Relaxed structures: Li2Ba2ZrS5

In Li2Ba2ZrS5, a fraction x of the S atoms was replaced by Se. Every composition used one cell of 10 atoms with 5 of these sites, and the atoms and the lattice relaxed.

Li2Ba2ZrS5 (C2/m), relaxed in BEEF-vdW (VASP):
{"group": "C2/m", "cell": {"a": 13.719, "b": 4.048, "c": 9.703, "beta": 118.19}, "sites": [["Ba", "4i", 0.1746, 0, 0.7203], ["Li", "4i", 0.0673, 0.5, 0.3174], ["S", "2d", 0, 0.5, 0.5], ["S", "4i", 0.1019, 0.5, 0.9401], ["S", "4i", 0.1486, 0, 0.2851], ["Zr", "2a", 0, 0, 0]]}

Li2Ba2ZrSeS4 (C2/m), relaxed in PBEsol (our DFT code):
{"group": "C2/m", "cell": {"a": 13.583, "b": 3.988, "c": 9.885, "beta": 118.65}, "sites": [["Ba", "4i", 0.1762, 0, 0.7387], ["Li", "4i", 0.0754, 0.5, 0.3169], ["S", "4i", 0.099, 0.5, 0.937], ["S", "4i", 0.1544, 0, 0.2749], ["Se", "2d", 0, 0.5, 0.5], ["Zr", "2a", 0, 0, 0]]}

Li2Ba2ZrSe3S2 (C2/m), relaxed in PBEsol (our DFT code):
{"group": "C2/m", "cell": {"a": 13.851, "b": 4.054, "c": 9.949, "beta": 119.53}, "sites": [["Ba", "4i", 0.1716, 0, 0.741], ["Li", "4i", 0.0739, 0.5, 0.3209], ["S", "4i", 0.0964, 0.5, 0.9382], ["Se", "2d", 0, 0.5, 0.5], ["Se", "4i", 0.1621, 0, 0.2891], ["Zr", "2a", 0, 0, 0]]}

Li2Ba2ZrSe3S2 (C2/m), relaxed in BEEF-vdW (VASP):
{"group": "C2/m", "cell": {"a": 14.116, "b": 4.133, "c": 10.116, "beta": 119.02}, "sites": [["Ba", "4i", 0.1725, 0, 0.7378], ["Li", "4i", 0.0711, 0.5, 0.3184], ["S", "4i", 0.0962, 0.5, 0.9387], ["Se", "2d", 0, 0.5, 0.5], ["Se", "4i", 0.1575, 0, 0.2873], ["Zr", "2a", 0, 0, 0]]}

Li2Ba2ZrSe4S (Cm), relaxed in PBEsol (our DFT code):
{"group": "Cm", "cell": {"a": 13.927, "b": 4.101, "c": 9.998, "beta": 119.22}, "sites": [["Ba", "2a", 0.1725, 0, 0.7338], ["Ba", "2a", 0.329, 0.5, 0.2669], ["Li", "2a", 0.0712, 0.5, 0.3177], ["Li", "2a", 0.4243, 0, 0.6755], ["S", "2a", 0.4035, 0, 0.0612], ["Se", "2a", 0.1031, 0.5, 0.9388], ["Se", "2a", 0.1594, 0, 0.2902], ["Se", "2a", 0.3404, 0.5, 0.7138], ["Se", "2a", 0.4997, 0, 0.4986], ["Zr", "2a", 0.4968, 0.5, 0.0036]]}

Li2Ba2ZrSe5 (C2/m), relaxed in PBEsol (our DFT code):
{"group": "C2/m", "cell": {"a": 13.978, "b": 4.147, "c": 10.024, "beta": 118.86}, "sites": [["Ba", "4i", 0.1719, 0, 0.7265], ["Li", "4i", 0.0727, 0.5, 0.3207], ["Se", "2d", 0, 0.5, 0.5], ["Se", "4i", 0.1042, 0.5, 0.9397], ["Se", "4i", 0.1573, 0, 0.2878], ["Zr", "2a", 0, 0, 0]]}

Li2Ba2ZrSe5 (C2/m), relaxed in BEEF-vdW (VASP):
{"group": "C2/m", "cell": {"a": 14.288, "b": 4.229, "c": 10.203, "beta": 118.49}, "sites": [["Ba", "4i", 0.1738, 0, 0.7219], ["Li", "4i", 0.068, 0.5, 0.318], ["Se", "2d", 0, 0.5, 0.5], ["Se", "4i", 0.1045, 0.5, 0.9412], ["Se", "4i", 0.1521, 0, 0.2872], ["Zr", "2a", 0, 0, 0]]}
